Relaxed crystal structures

Tb2Au2In (P4/mbm), relaxed in r2SCAN:
{"group": "P4/mbm", "cell": {"a": 7.92, "c": 3.734}, "sites": [["Tb", "4g", 0.1699, 0.6699, 0], ["Au", "4h", 0.3718, 0.8718, 0.5], ["In", "2b", 0, 0, 0.5]]}

TbCoIn5 (P4/mmm), relaxed in r2SCAN:
{"group": "P4/mmm", "cell": {"a": 4.543, "c": 7.451}, "sites": [["Tb", "1a", 0, 0, 0], ["Co", "1b", 0, 0, 0.5], ["In", "1c", 0.5, 0.5, 0], ["In", "4i", 0, 0.5, 0.3078]]}

Ni3In2Sn (P6/mmm), relaxed in r2SCAN:
{"group": "P6/mmm", "cell": {"a": 5.173, "c": 4.394}, "sites": [["Ni", "3f", 0.5, 0, 0], ["Sn", "1a", 0, 0, 0], ["In", "2d", "1/3", "2/3", 0.5]]}

Ni3In2Sb (P6/mmm), relaxed in r2SCAN:
{"group": "P6/mmm", "cell": {"a": 5.179, "c": 4.4}, "sites": [["Ni", "3f", 0.5, 0, 0], ["Sb", "1a", 0, 0, 0], ["In", "2d", "1/3", "2/3", 0.5]]}

Co2NiInSn2 (Cmmm), relaxed in r2SCAN:
{"group": "Cmmm", "cell": {"a": 5.265, "b": 9.204, "c": 4.244}, "sites": [["In", "2a", 0, 0, 0], ["Ni", "2b", 0.5, 0, 0], ["Co", "4e", 0.25, 0.25, 0], ["Sn", "4j", 0, 0.3321, 0.5]]}

Ni9In7Ga2 (P6/mmm), relaxed in r2SCAN:
{"group": "P6/mmm", "cell": {"a": 8.829, "c": 4.371}, "sites": [["In", "1a", 0, 0, 0], ["Ga", "2c", "1/3", "2/3", 0], ["Ni", "3f", 0.5, 0, 0], ["Ni", "6l", 0.1721, 0.3442, 0], ["In", "6k", 0.3335, 0, 0.5]]}

Ni9In7Ga2 (P6/mmm), relaxed in r2SCAN:
{"group": "P6/mmm", "cell": {"a": 5.188, "c": 12.557}, "sites": [["Ni", "3f", 0.5, 0, 0], ["Ni", "6i", 0.5, 0, 0.3475], ["In", "1a", 0, 0, 0], ["In", "2e", 0, 0, 0.3447], ["In", "4h", "1/3", "2/3", 0.1726], ["Ga", "2d", "1/3", "2/3", 0.5]]}

Ni9In7Ga2 (P-62m), relaxed in r2SCAN:
{"group": "P-62m", "cell": {"a": 8.991, "c": 4.192}, "sites": [["Ni", "3f", 0.1698, 0, 0], ["Ni", "6j", 0.4915, 0.6645, 0], ["In", "3f", 0.6681, 0, 0], ["In", "1b", 0, 0, 0.5], ["In", "3g", 0.3432, 0, 0.5], ["Ga", "2d", "1/3", "2/3", 0.5]]}

Ni3InGa2 (P4/mmm), relaxed in PBEsol:
{"group": "P4/mmm", "cell": {"a": 2.939, "c": 8.961}, "sites": [["In", "1a", 0, 0, 0], ["Ni", "2h", 0.5, 0.5, 0.1995], ["Ga", "2g", 0, 0, 0.3438], ["Ni", "1d", 0.5, 0.5, 0.5]]}

Ni3InGa2 (P212121), relaxed in PBEsol:
{"group": "P2_12_12_1", "cell": {"a": 4.709, "b": 4.773, "c": 14.183}, "sites": [["Ni", "4a", 0.0915, 0.0961, 0.0386], ["Ni", "4a", 0.1092, 0.1509, 0.3677], ["Ni", "4a", 0.1239, 0.0835, 0.7007], ["In", "4a", 0.096, 0.5768, 0.6347], ["Ga", "4a", 0.0776, 0.5836, 0.9713], ["Ga", "4a", 0.0985, 0.6173, 0.3016]]}

Ni3InGa2 (P-3m1), relaxed in r2SCAN:
{"group": "P-3m1", "cell": {"a": 4.113, "c": 5.402}, "sites": [["In", "1a", 0, 0, 0], ["Ni", "1b", 0, 0, 0.5], ["Ni", "2d", "1/3", "2/3", 0.7699], ["Ga", "2d", "1/3", "2/3", 0.3244]]}

Ni3InGa2 (P-6m2), relaxed in r2SCAN:
{"group": "P-6m2", "cell": {"a": 4.973, "c": 4.203}, "sites": [["Ni", "3j", 0.4956, 0.5044, 0], ["Ga", "1a", 0, 0, 0], ["Ga", "1d", "1/3", "2/3", 0.5], ["In", "1f", "2/3", "1/3", 0.5]]}
